Relaxed point defects in GeAlTe (P-3m1)

Each is one defect in a periodic cell, named by the atoms that it adds and removes. Nearby atoms may have rearranged, and its site needn't be the most stable one. Unless it was free, the lattice is the bulk crystal's, which may come from another functional.

Al in place of one Te atom (Al29Ge28Te27, charge +1), relaxed in r2SCAN+rVV10:
84
Lattice="-8.1115 -7.0247 0 2.0279 -10.5371 0 -2.0279 -3.5124 23.7721" pbc="T T T"
Ge -6.08 -17.558 1.225
Ge -4.054 -14.044 1.225
Ge -6.076 -10.531 1.221
Ge -2.024 -10.532 1.223
Ge -4.053 -7.019 1.225
Ge 0.002 -7.017 1.226
Ge -2.027 -3.51 1.227
Ge -6.064 -15.226 2.026
Ge -4.032 -11.713 2.031
Ge 0.022 -11.715 2.031
Ge -6.061 -8.201 2.034
Ge -2.007 -8.201 2.031
Ge -4.039 -4.688 2.033
Ge 0.025 -4.686 2.028
Al -6.056 -15.227 4.478
Al -4.023 -11.718 4.486
Al 0.035 -11.709 4.49
Al -6.052 -8.198 4.493
Al -1.992 -8.212 4.486
Al -4.038 -4.688 4.491
Al 0.046 -4.681 4.482
Te -1.982 -5.86 5.727
Te -6.039 -12.895 5.753
Te -1.984 -12.883 5.759
Te -8.071 -9.372 5.763
Te -4.016 -9.38 5.758
Te 0.047 -9.37 5.766
Te -6.063 -5.859 5.77
Te -3.873 -4.798 9.107
Te -7.895 -11.867 9.195
Te -1.891 -8.223 9.201
Te -3.896 -11.887 9.31
Te -5.859 -8.34 9.309
Te 0.195 -11.722 9.375
Al -5.8 -17.661 10.45
Al -1.833 -3.677 10.411
Al -3.766 -14.247 10.473
Al -1.918 -10.514 10.501
Al -5.939 -10.726 10.563
Al -3.884 -7.044 10.587
Al -0.147 -6.974 10.772
Al -6.024 -15.239 11.14
Al -2.114 -3.629 12.92
Al -2.138 -10.394 13.003
Al -6.113 -10.535 13.077
Al -6.121 -17.042 13.179
Al -4.635 -14.319 13.217
Al -4.11 -6.888 13.187
Al -0.316 -6.885 13.318
Te -2.36 -12.963 13.699
Te -8.248 -9.129 13.892
Te -4.14 -9.309 14.368
Te -6.326 -12.763 14.542
Te -0.206 -9.326 14.498
Te -2.241 -5.64 14.644
Te -4.084 -16.41 14.718
Te -6.119 -15.207 18.017
Te -8.143 -11.686 18.024
Te -4.07 -11.696 17.99
Te -0.029 -11.707 17.988
Te -6.117 -8.194 18.014
Te -2.063 -8.179 18.015
Te -2.062 -15.193 18.051
Al -8.14 -16.394 19.273
Al -4.085 -16.389 19.286
Al -6.093 -12.859 19.274
Al -2.046 -12.85 19.292
Al -4.079 -9.365 19.277
Al -8.141 -9.349 19.289
Al -2.049 -5.843 19.292
Ge -8.127 -16.381 21.734
Ge -4.071 -16.383 21.741
Ge -6.094 -12.865 21.733
Ge -2.042 -12.865 21.747
Ge -8.128 -9.353 21.745
Ge -4.069 -9.356 21.736
Ge -2.042 -5.843 21.746
Ge -6.082 -17.559 22.548
Ge -4.052 -14.05 22.545
Ge -8.103 -14.049 22.541
Ge -6.079 -10.535 22.545
Ge -2.025 -10.535 22.549
Ge -4.053 -7.026 22.547
Ge -2.024 -3.512 22.549

Al in place of one Te atom (Al29Ge28Te27, charge -1), relaxed in r2SCAN+rVV10:
84
Lattice="-8.1115 -7.0247 0 2.0279 -10.5371 0 -2.0279 -3.5124 23.7721" pbc="T T T"
Ge -6.083 -10.54 1.143
Ge -6.092 -17.566 1.175
Ge -4.065 -14.037 1.157
Ge -2.046 -10.547 1.157
Ge -4.07 -7.018 1.184
Ge -0.012 -7.034 1.179
Ge -2.027 -3.513 1.182
Ge -6.068 -15.23 1.983
Ge -4.05 -11.716 1.994
Ge 0.004 -11.715 1.989
Ge -6.075 -8.214 1.989
Ge -2.028 -8.214 1.985
Ge -4.05 -4.681 1.989
Ge 0.023 -4.696 1.987
Al -6.076 -15.215 4.441
Al 0 -11.709 4.446
Al -6.079 -8.201 4.446
Al -2.03 -8.2 4.441
Al -4.056 -4.674 4.444
Al 0.017 -4.685 4.444
Al -4.052 -11.707 4.452
Te -6.068 -12.882 5.736
Te -2.018 -12.878 5.735
Te -8.104 -9.369 5.726
Te -4.046 -9.368 5.735
Te 0.011 -9.365 5.716
Te -6.073 -5.857 5.72
Te -2.018 -5.853 5.708
Te -6.075 -15.22 9.399
Te -8.101 -11.711 9.406
Te -4.038 -11.704 9.44
Te 0.013 -11.699 9.411
Te -6.079 -8.208 9.431
Te -2.024 -8.193 9.432
Te -4.053 -4.687 9.402
Al -6.083 -17.55 10.7
Al -4.06 -14.058 10.697
Al -6.09 -10.55 10.714
Al -2.01 -10.53 10.716
Al -4.067 -7.015 10.707
Al 0.009 -7.024 10.697
Al -2.03 -3.511 10.679
Al -8.103 -14.067 13.25
Al -4.068 -14.069 13.247
Al -2.029 -3.523 13.225
Al -6.087 -17.557 13.251
Al -6.089 -10.556 13.261
Al -2.007 -10.531 13.264
Al -4.066 -7.018 13.256
Te -6.093 -12.9 14.546
Te -2.038 -12.89 14.493
Te -8.13 -9.37 14.503
Te -4.063 -9.366 14.506
Te -2.029 -5.858 14.505
Te -4.079 -16.394 14.552
Te 0.01 -9.363 14.565
Te -1.988 -15.278 17.965
Te -0.079 -11.762 17.979
Te -8.127 -11.659 17.986
Te -4.009 -11.686 17.969
Te -6.104 -8.286 17.969
Te -2.108 -8.185 17.966
Al -6.1 -15.241 18.434
Al -8.16 -16.411 19.132
Al -4.053 -16.441 19.135
Al -6.066 -12.872 19.138
Al -2.06 -12.957 19.229
Al -4.07 -9.385 19.239
Al -8.16 -9.345 19.232
Al -1.991 -5.867 19.222
Ge -8.151 -16.405 21.629
Ge -4.056 -16.413 21.636
Ge -6.093 -12.858 21.638
Ge -2.058 -12.897 21.691
Ge -8.134 -9.352 21.692
Ge -4.074 -9.367 21.699
Ge -2.035 -5.859 21.685
Ge -6.089 -17.551 22.474
Ge -8.093 -14.07 22.456
Ge -4.074 -14.08 22.472
Ge -2.03 -10.559 22.499
Ge -6.09 -10.543 22.505
Ge -4.049 -7.033 22.504
Ge -2.027 -3.524 22.493

Al in place of one Te atom (Al29Ge28Te27, charge -3), loosely relaxed in r2SCAN+rVV10:
84
Lattice="-8.1115 -7.0247 0 2.0279 -10.5371 0 -2.0279 -3.5124 23.7721" pbc="T T T"
Ge -6.078 -10.552 1.14
Ge -4.052 -7.05 1.128
Ge 0.012 -7.03 1.127
Ge -2.036 -3.52 1.131
Ge -6.082 -17.579 1.163
Ge -4.054 -14.056 1.15
Ge -2.034 -10.551 1.153
Ge -6.064 -15.239 1.976
Ge -4.041 -11.729 1.995
Ge 0.01 -11.733 1.982
Ge -6.058 -8.223 1.98
Ge -2.002 -8.213 1.966
Ge -4.038 -4.712 1.964
Ge 0.015 -4.701 1.964
Al -6.078 -15.231 4.428
Al -4.046 -11.722 4.446
Al 0.007 -11.726 4.434
Al -6.074 -8.209 4.434
Al -2.017 -8.205 4.423
Al -4.048 -4.698 4.42
Al 0.007 -4.698 4.422
Te -6.074 -12.895 5.727
Te -2.011 -12.9 5.732
Te -8.096 -9.386 5.726
Te -4.038 -9.376 5.73
Te 0.014 -9.382 5.72
Te -6.071 -5.865 5.72
Te -2.015 -5.866 5.721
Te -4.058 -11.725 9.441
Te -1.996 -8.185 9.41
Te -6.073 -15.202 9.479
Te -8.109 -11.708 9.465
Te 0.03 -11.685 9.504
Te -6.088 -8.167 9.456
Te -4.062 -4.659 9.484
Al -6.078 -10.517 10.736
Al -2.053 -10.513 10.733
Al -4.03 -7.03 10.746
Al -6.063 -17.521 10.807
Al -4.069 -14.039 10.806
Al -0.008 -7.023 10.778
Al -2.027 -3.504 10.762
Al -8.141 -14.049 13.342
Al -6.113 -10.543 13.278
Al -2.055 -10.467 13.275
Al -4.117 -6.991 13.286
Al -2.047 -3.503 13.303
Al -6.095 -17.508 13.368
Al -4.097 -14.044 13.365
Te -2.047 -12.831 14.537
Te -4.111 -9.348 14.548
Te -6.137 -12.848 14.625
Te -8.14 -9.35 14.561
Te -0.048 -9.347 14.643
Te -2.076 -5.839 14.569
Te -4.098 -16.356 14.696
Al -6.076 -15.261 17.351
Te -2.078 -15.292 18.056
Te -8.085 -11.735 18.074
Te -4.087 -11.738 18.056
Te -0.032 -11.709 18.053
Te -6.094 -8.197 18.061
Te -2.019 -8.229 18.052
Al -7.719 -16.201 19.038
Al -6.063 -13.369 19.05
Al -4.465 -16.19 19.082
Al -2.04 -12.929 19.208
Al -8.127 -9.384 19.215
Al -4.059 -9.388 19.223
Al -2.028 -5.875 19.209
Ge -8.093 -16.393 21.546
Ge -4.085 -16.389 21.572
Ge -6.091 -12.919 21.552
Ge -2.048 -12.904 21.678
Ge -8.12 -9.36 21.682
Ge -4.065 -9.38 21.679
Ge -2.021 -5.877 21.678
Ge -6.08 -10.593 22.434
Ge -1.989 -10.547 22.431
Ge -4.071 -7.03 22.442
Ge -6.076 -17.553 22.469
Ge -8.074 -14.09 22.455
Ge -4.073 -14.082 22.472
Ge -2.016 -3.537 22.48

Al in place of one Te atom (Al29Ge28Te27, charge -2, atomic moments summing to 0.3 μB), relaxed in r2SCAN+rVV10:
84
Lattice="-8.1115 -7.0247 0 2.0279 -10.5371 0 -2.0279 -3.5124 23.7721" pbc="T T T"
Ge -4.054 -14.054 1.131
Ge -6.075 -10.557 1.123
Ge -2.034 -10.554 1.132
Ge -4.055 -7.045 1.135
Ge 0.009 -7.04 1.136
Ge -2.028 -3.522 1.136
Ge -6.082 -17.577 1.151
Ge -4.037 -4.706 1.949
Ge -6.058 -15.24 1.964
Ge -4.036 -11.731 1.971
Ge 0.013 -11.731 1.963
Ge -6.06 -8.229 1.961
Ge -2.005 -8.222 1.952
Ge 0.025 -4.707 1.953
Al -6.071 -15.231 4.417
Al -4.045 -11.72 4.426
Al 0.007 -11.721 4.418
Al -6.069 -8.216 4.415
Al -2.015 -8.21 4.407
Al -4.045 -4.695 4.403
Al 0.016 -4.695 4.408
Te -6.067 -12.892 5.709
Te -2.011 -12.899 5.707
Te -8.096 -9.382 5.703
Te -4.032 -9.379 5.709
Te 0.017 -9.379 5.703
Te -6.062 -5.871 5.694
Te -2.01 -5.868 5.689
Te -6.087 -15.199 9.47
Te -8.114 -11.697 9.473
Te -4.064 -11.693 9.476
Te -0.002 -11.676 9.482
Te -6.093 -8.173 9.479
Te -2.032 -8.179 9.469
Te -4.074 -4.663 9.474
Al -6.094 -17.528 10.782
Al -4.079 -14.03 10.782
Al -6.098 -10.517 10.765
Al -2.046 -10.511 10.768
Al -4.069 -7.005 10.766
Al -0.013 -7.013 10.775
Al -2.044 -3.492 10.751
Al -6.103 -17.524 13.34
Al -8.123 -14.042 13.334
Al -4.085 -14.042 13.339
Al -6.107 -10.541 13.309
Al -2.031 -10.502 13.314
Al -4.092 -6.996 13.313
Al -2.046 -3.5 13.296
Te -4.092 -16.368 14.639
Te -6.113 -12.866 14.622
Te -2.048 -12.857 14.564
Te -8.141 -9.349 14.565
Te -4.089 -9.349 14.562
Te -0.022 -9.34 14.635
Te -2.058 -5.834 14.572
Al -6.09 -15.253 17.827
Te -2.019 -15.29 18.008
Te -8.111 -11.686 18.02
Te -4.032 -11.705 18.007
Te -0.06 -11.745 18.009
Te -6.094 -8.264 18.013
Te -2.079 -8.205 18.007
Al -7.961 -16.315 19.072
Al -4.234 -16.335 19.092
Al -6.067 -13.1 19.076
Al -2.045 -12.948 19.212
Al -8.146 -9.366 19.217
Al -4.062 -9.393 19.234
Al -2.002 -5.871 19.212
Ge -8.114 -16.404 21.573
Ge -4.067 -16.404 21.587
Ge -6.09 -12.893 21.574
Ge -2.048 -12.903 21.674
Ge -8.122 -9.365 21.676
Ge -4.063 -9.38 21.686
Ge -2.023 -5.874 21.672
Ge -6.074 -17.56 22.45
Ge -8.075 -14.088 22.441
Ge -4.07 -14.084 22.45
Ge -6.08 -10.579 22.452
Ge -1.997 -10.557 22.451
Ge -4.056 -7.036 22.455
Ge -2.016 -3.537 22.472

Ge in place of one Al atom (Al27Ge29Te28, charge -1), relaxed in r2SCAN+rVV10:
84
Lattice="-8.1115 -7.0247 0 2.0279 -10.5371 0 -2.0279 -3.5124 23.7721" pbc="T T T"
Ge -6.086 -17.555 1.232
Ge -4.06 -14.045 1.234
Ge -6.085 -10.53 1.238
Ge -2.032 -10.534 1.234
Ge -4.057 -7.02 1.229
Ge -0.002 -7.023 1.235
Ge -2.032 -3.51 1.24
Ge 0.015 -11.712 2.049
Ge -6.068 -8.196 2.05
Ge -6.068 -15.226 2.056
Ge -4.041 -11.715 2.055
Ge -2.014 -8.202 2.051
Ge -4.045 -4.691 2.051
Ge 0.016 -4.691 2.051
Al -6.074 -15.217 4.519
Al -4.047 -11.708 4.517
Al 0.01 -11.695 4.509
Al -6.069 -8.178 4.51
Al -2.012 -8.195 4.512
Al -4.051 -4.679 4.512
Al 0.018 -4.685 4.511
Te -6.064 -12.881 5.786
Te -2.005 -12.875 5.772
Te -8.093 -9.36 5.757
Te -4.04 -9.361 5.77
Te 0.018 -9.362 5.788
Te -2.013 -5.851 5.765
Te -6.068 -5.846 5.788
Te -8.115 -11.739 9.187
Te -4.036 -11.675 9.324
Te 0.004 -11.661 9.303
Te -6.083 -8.177 9.268
Te -2.026 -8.179 9.342
Te -4.046 -4.646 9.35
Te -6.054 -15.356 9.613
Al -6.176 -10.509 10.535
Al 0.054 -6.995 10.539
Al -4.083 -14.008 10.576
Al -2.017 -10.532 10.587
Al -4.093 -7.005 10.554
Al -1.942 -3.471 10.55
Ge -8.1 -8.529 11.119
Al -6.086 -17.569 13.122
Al -4.026 -13.951 13.109
Al -8.127 -13.95 13.077
Al -6.155 -10.476 13.116
Al -2.046 -10.51 13.129
Al -4.062 -6.996 13.096
Al -1.976 -3.445 13.134
Te -4.084 -16.342 14.338
Te 0.006 -9.3 14.324
Te -6.096 -12.824 14.405
Te -2.006 -12.825 14.446
Te -4.089 -9.325 14.393
Te -2.062 -5.815 14.401
Te -8.124 -9.357 14.582
Te -6.097 -15.224 18.008
Te -2.044 -15.223 18.01
Te -8.127 -11.714 18.019
Te -4.073 -11.707 18.012
Te -0.018 -11.703 18.021
Te -6.096 -8.193 18.011
Te -2.039 -8.196 18.008
Al -8.119 -16.389 19.282
Al -4.064 -16.393 19.279
Al -6.092 -12.886 19.277
Al -2.04 -12.883 19.277
Al -8.119 -9.368 19.276
Al -4.062 -9.366 19.275
Al -2.039 -5.858 19.28
Ge -8.124 -16.383 21.741
Ge -4.066 -16.387 21.739
Ge -6.095 -12.875 21.736
Ge -2.042 -12.874 21.737
Ge -8.124 -9.359 21.736
Ge -4.067 -9.359 21.735
Ge -2.042 -5.85 21.74
Ge -6.077 -10.542 22.549
Ge -6.079 -17.564 22.555
Ge -8.106 -14.051 22.558
Ge -4.052 -14.056 22.555
Ge -2.024 -10.543 22.555
Ge -4.051 -7.03 22.56
Ge -2.023 -3.516 22.552

Ge in place of one Te atom (Al28Ge29Te27, charge -2), relaxed in r2SCAN+rVV10:
84
Lattice="-8.1115 -7.0247 0 2.0279 -10.5371 0 -2.0279 -3.5124 23.7721" pbc="T T T"
Ge -6.084 -17.564 1.187
Ge -4.056 -14.045 1.171
Ge -6.081 -10.539 1.167
Ge -2.034 -10.538 1.167
Ge -4.058 -7.033 1.161
Ge 0.005 -7.019 1.16
Ge -2.037 -3.506 1.164
Ge -6.066 -15.226 1.994
Ge -4.04 -11.717 2.004
Ge 0.009 -11.716 1.999
Ge -6.063 -8.21 1.999
Ge -2.007 -8.204 1.984
Ge -4.041 -4.697 1.985
Ge 0.013 -4.688 1.986
Al -6.074 -15.215 4.448
Al -2.017 -8.191 4.44
Al -4.048 -4.685 4.442
Al 0.009 -4.682 4.442
Al -4.045 -11.708 4.457
Al 0.006 -11.709 4.452
Al -6.071 -8.195 4.452
Te -6.07 -12.878 5.738
Te -2.012 -12.885 5.74
Te -8.096 -9.369 5.734
Te -4.035 -9.365 5.736
Te 0.015 -9.365 5.729
Te -6.069 -5.853 5.734
Te -2.013 -5.853 5.73
Te -6.074 -15.215 9.426
Te -8.11 -11.71 9.417
Te -4.049 -11.711 9.42
Te 0.021 -11.695 9.427
Te -6.085 -8.189 9.422
Te -2.013 -8.183 9.423
Te -4.056 -4.671 9.429
Al -6.078 -17.546 10.731
Al -4.064 -14.043 10.731
Al -6.088 -10.533 10.702
Al -2.028 -10.529 10.702
Al -4.058 -7.018 10.705
Al 0.007 -7.019 10.725
Al -2.028 -3.503 10.706
Al -6.088 -10.55 13.246
Al -2.02 -10.523 13.245
Al -4.07 -7.016 13.249
Al -6.086 -17.549 13.285
Al -8.109 -14.058 13.28
Al -4.066 -14.052 13.284
Al -2.029 -3.513 13.252
Te -2.031 -12.866 14.517
Te -8.12 -9.37 14.522
Te -4.068 -9.363 14.507
Te -2.043 -5.851 14.523
Te -4.061 -16.39 14.558
Te -6.099 -12.869 14.551
Te -0.02 -9.37 14.558
Ge -6.096 -15.231 17.741
Te -2.067 -15.247 18.042
Te -8.113 -11.725 18.05
Te -4.084 -11.719 18.049
Te -0.016 -11.699 18.041
Te -6.096 -8.188 18.044
Te -2.031 -8.208 18.043
Al -7.844 -16.239 19.119
Al -4.35 -16.238 19.131
Al -6.085 -13.213 19.125
Al -2.033 -12.892 19.235
Al -8.12 -9.378 19.236
Al -4.063 -9.372 19.248
Al -2.044 -5.86 19.238
Ge -8.111 -16.383 21.607
Ge -4.078 -16.383 21.616
Ge -6.098 -12.884 21.611
Ge -2.046 -12.884 21.701
Ge -8.124 -9.352 21.702
Ge -4.066 -9.364 21.704
Ge -2.029 -5.859 21.703
Ge -6.079 -17.547 22.49
Ge -8.083 -14.071 22.485
Ge -4.071 -14.065 22.486
Ge -6.081 -10.564 22.476
Ge -1.999 -10.535 22.474
Ge -4.069 -7.019 22.479
Ge -2.02 -3.522 22.506

Ge in place of one Te atom (Al28Ge29Te27, charge -1, atomic moments summing to 0.5 μB), relaxed in r2SCAN+rVV10:
84
Lattice="-8.1115 -7.0247 0 2.0279 -10.5371 0 -2.0279 -3.5124 23.7721" pbc="T T T"
Ge -6.088 -17.563 1.174
Ge -4.057 -14.043 1.165
Ge -6.082 -10.539 1.157
Ge -2.036 -10.542 1.165
Ge -4.058 -7.031 1.163
Ge 0.003 -7.023 1.163
Ge -2.033 -3.509 1.165
Ge -6.066 -15.228 1.984
Ge -4.043 -11.718 1.993
Ge 0.011 -11.718 1.989
Ge -6.067 -8.21 1.985
Ge -2.011 -8.208 1.977
Ge -4.042 -4.695 1.977
Ge 0.016 -4.692 1.982
Al -6.073 -15.219 4.44
Al -4.046 -11.712 4.449
Al 0.009 -11.714 4.445
Al -6.073 -8.202 4.442
Al -2.018 -8.199 4.435
Al -4.049 -4.688 4.435
Al 0.015 -4.688 4.439
Te -6.067 -12.883 5.723
Te -2.012 -12.89 5.717
Te -8.094 -9.374 5.717
Te -4.037 -9.368 5.717
Te 0.015 -9.369 5.71
Te -6.07 -5.859 5.712
Te -2.013 -5.857 5.706
Te -6.076 -15.212 9.407
Te -8.106 -11.704 9.413
Te -4.042 -11.698 9.434
Te 0.017 -11.69 9.42
Te -6.08 -8.194 9.431
Te -2.022 -8.179 9.428
Te -4.054 -4.672 9.417
Al -6.081 -17.541 10.713
Al -4.063 -14.044 10.712
Al -6.089 -10.537 10.713
Al -2.016 -10.521 10.713
Al -4.064 -7.008 10.712
Al 0.008 -7.016 10.71
Al -2.029 -3.5 10.695
Al -2.03 -3.51 13.245
Al -6.084 -17.551 13.269
Al -8.106 -14.056 13.267
Al -4.063 -14.052 13.267
Al -6.085 -10.545 13.264
Al -2.013 -10.521 13.264
Al -4.07 -7.012 13.263
Te -2.034 -12.869 14.519
Te -8.124 -9.364 14.523
Te -4.063 -9.358 14.525
Te -2.036 -5.847 14.522
Te -4.074 -16.382 14.562
Te -6.093 -12.882 14.554
Te 0.001 -9.36 14.566
Te -2.032 -15.239 18.001
Te -8.127 -11.697 18.008
Te -4.052 -11.7 18.004
Te -0.033 -11.733 18.002
Te -6.094 -8.225 18.002
Te -2.065 -8.194 18.003
Ge -6.099 -15.233 18.194
Al -8.031 -16.348 19.144
Al -6.082 -13.002 19.149
Al -4.166 -16.349 19.155
Al -2.044 -12.903 19.233
Al -8.127 -9.366 19.232
Al -4.064 -9.373 19.244
Al -2.029 -5.858 19.23
Ge -8.122 -16.387 21.635
Ge -4.072 -16.387 21.645
Ge -6.095 -12.876 21.64
Ge -2.048 -12.882 21.693
Ge -8.127 -9.352 21.691
Ge -4.067 -9.361 21.697
Ge -2.034 -5.853 21.69
Ge -6.082 -17.553 22.484
Ge -8.094 -14.063 22.474
Ge -4.066 -14.064 22.482
Ge -6.082 -10.55 22.482
Ge -2.014 -10.543 22.48
Ge -4.057 -7.023 22.486
Ge -2.023 -3.519 22.497

Te in place of one Al atom (Al27Ge28Te29, charge +1), loosely relaxed in r2SCAN+rVV10:
84
Lattice="-8.1115 -7.0247 0 2.0279 -10.5371 0 -2.0279 -3.5124 23.7721" pbc="T T T"
Ge -6.089 -17.552 1.242
Ge -6.087 -10.531 1.249
Ge -2.033 -10.535 1.243
Ge -4.059 -7.018 1.243
Ge -0.006 -7.023 1.246
Ge -2.035 -3.51 1.243
Ge -4.061 -14.044 1.253
Ge -4.041 -11.707 2.049
Ge 0.014 -11.712 2.036
Ge -6.069 -8.195 2.037
Ge -2.022 -8.205 2.039
Ge -4.044 -4.686 2.048
Ge 0.01 -4.691 2.038
Ge -6.072 -15.223 2.051
Al -6.075 -15.209 4.514
Al -4.05 -11.711 4.528
Al 0.008 -11.696 4.494
Al -6.076 -8.177 4.498
Al -2.007 -8.195 4.514
Al -4.041 -4.684 4.509
Al 0.02 -4.689 4.498
Te -8.097 -9.367 5.733
Te -6.071 -12.879 5.787
Te -1.999 -12.876 5.769
Te -4.049 -9.354 5.765
Te 0.021 -9.366 5.773
Te -2.005 -5.852 5.761
Te -6.067 -5.842 5.765
Te -5.895 -8.31 8.946
Te -8.092 -11.736 9.304
Te -0.072 -11.724 9.256
Te -1.956 -8.219 9.284
Te -4.044 -4.727 9.306
Te -3.964 -11.758 9.356
Te -6.035 -15.414 9.452
Al -4.086 -7.118 10.437
Al -4.086 -14.128 10.549
Al -6.052 -10.481 10.471
Al 0.115 -7.092 10.521
Al -2.02 -10.499 10.631
Al -2.038 -3.556 10.555
Te -8.164 -8.257 11.193
Al -4.106 -7.082 13.002
Al -8.106 -14.036 13.053
Al -4.041 -14.02 13.081
Al -6.097 -10.473 13.081
Al -2.005 -3.443 13.13
Al -2.034 -10.526 13.18
Al -6.194 -17.622 13.578
Te -6.094 -12.842 14.33
Te -2.092 -5.867 14.26
Te -4.05 -16.381 14.365
Te -2.033 -12.87 14.433
Te -4.09 -9.341 14.41
Te -0.093 -9.271 14.523
Te -8.112 -9.5 14.651
Te -6.101 -15.216 18.032
Te -2.042 -15.223 18.02
Te -4.073 -11.708 18.025
Te -0.021 -11.701 18.046
Te -6.101 -8.192 18.035
Te -2.05 -8.189 18.044
Te -8.132 -11.709 18.053
Al -8.125 -16.383 19.302
Al -4.064 -16.386 19.29
Al -6.091 -12.877 19.294
Al -2.047 -12.886 19.289
Al -8.122 -9.36 19.301
Al -4.069 -9.37 19.293
Al -2.046 -5.852 19.307
Ge -8.125 -16.383 21.766
Ge -4.068 -16.384 21.755
Ge -6.096 -12.866 21.759
Ge -2.045 -12.874 21.753
Ge -8.125 -9.354 21.764
Ge -4.07 -9.357 21.754
Ge -2.041 -5.842 21.768
Ge -6.079 -17.556 22.563
Ge -4.056 -14.051 22.554
Ge -8.105 -14.048 22.559
Ge -6.078 -10.532 22.558
Ge -2.03 -10.543 22.555
Ge -4.052 -7.025 22.559
Ge -2.024 -3.508 22.56

Te in place of one Al atom (Al27Ge28Te29, charge -1), relaxed in r2SCAN+rVV10:
84
Lattice="-8.1115 -7.0247 0 2.0279 -10.5371 0 -2.0279 -3.5124 23.7721" pbc="T T T"
Ge -6.049 -17.552 1.23
Ge -4.019 -14.053 1.207
Ge -6.047 -10.535 1.218
Ge -1.988 -10.528 1.206
Ge -4.024 -7.022 1.231
Ge 0.044 -7.017 1.202
Ge -1.998 -3.509 1.208
Ge -6.029 -15.218 2.04
Ge -3.99 -11.72 2.004
Ge 0.05 -11.716 2.022
Ge -6.032 -8.207 2.043
Ge -1.961 -8.195 2.014
Ge -3.999 -4.686 2.035
Ge 0.048 -4.688 2.015
Al -6.018 -15.19 4.503
Al -3.984 -11.7 4.453
Al 0.052 -11.699 4.476
Al -6.018 -8.199 4.505
Al -1.956 -8.196 4.467
Al -3.986 -4.677 4.496
Al 0.052 -4.669 4.468
Te -6.013 -12.826 5.72
Te -8.066 -9.364 5.741
Te -3.957 -9.38 5.715
Te 0.072 -9.363 5.741
Te -1.952 -5.861 5.746
Te -6.01 -5.843 5.74
Te -1.96 -12.868 5.756
Te -5.927 -8.303 8.816
Te -6.05 -15.006 8.911
Te -1.979 -8.175 9.309
Te -8.118 -11.666 9.39
Te -4.014 -4.613 9.367
Te -3.92 -11.693 9.513
Te 0.291 -11.488 9.703
Al -4.207 -7.109 10.352
Al -4.202 -14.151 10.49
Al -6.065 -10.329 10.458
Al 0.158 -7.108 10.45
Al -1.957 -10.4 10.73
Al -1.989 -3.443 10.666
Te -5.814 -17.609 11.462
Al -4.356 -7.135 12.943
Al -8.184 -14.17 13.015
Al -4.275 -14.155 13.05
Al -6.281 -10.457 13.036
Al -2.144 -3.522 13.183
Al -2.153 -10.496 13.257
Al -6.407 -17.704 13.915
Te -2.234 -5.98 14.167
Te -6.253 -12.865 14.301
Te -2.232 -12.933 14.347
Te -4.273 -9.371 14.422
Te -4.161 -16.415 14.537
Te -8.28 -9.639 14.744
Te -0.297 -9.251 14.738
Te -6.086 -15.219 18.005
Te -2.021 -15.228 17.994
Te -8.122 -11.747 18.027
Te -4.063 -11.715 17.994
Te -0.01 -11.711 18.018
Te -6.098 -8.21 18.014
Te -2.058 -8.19 18.041
Al -8.112 -16.388 19.27
Al -4.047 -16.398 19.26
Al -6.073 -12.887 19.28
Al -2.032 -12.893 19.264
Al -8.114 -9.393 19.27
Al -4.066 -9.386 19.281
Al -2.036 -5.857 19.301
Ge -8.094 -16.384 21.723
Ge -4.041 -16.387 21.717
Ge -6.063 -12.876 21.733
Ge -2.011 -12.879 21.719
Ge -8.098 -9.371 21.726
Ge -4.048 -9.37 21.733
Ge -2.019 -5.847 21.748
Ge -6.048 -17.573 22.529
Ge -8.075 -14.054 22.541
Ge -4.016 -14.06 22.535
Ge -1.989 -10.546 22.527
Ge -4.027 -7.036 22.536
Ge -6.052 -10.547 22.553
Ge -1.994 -3.516 22.552
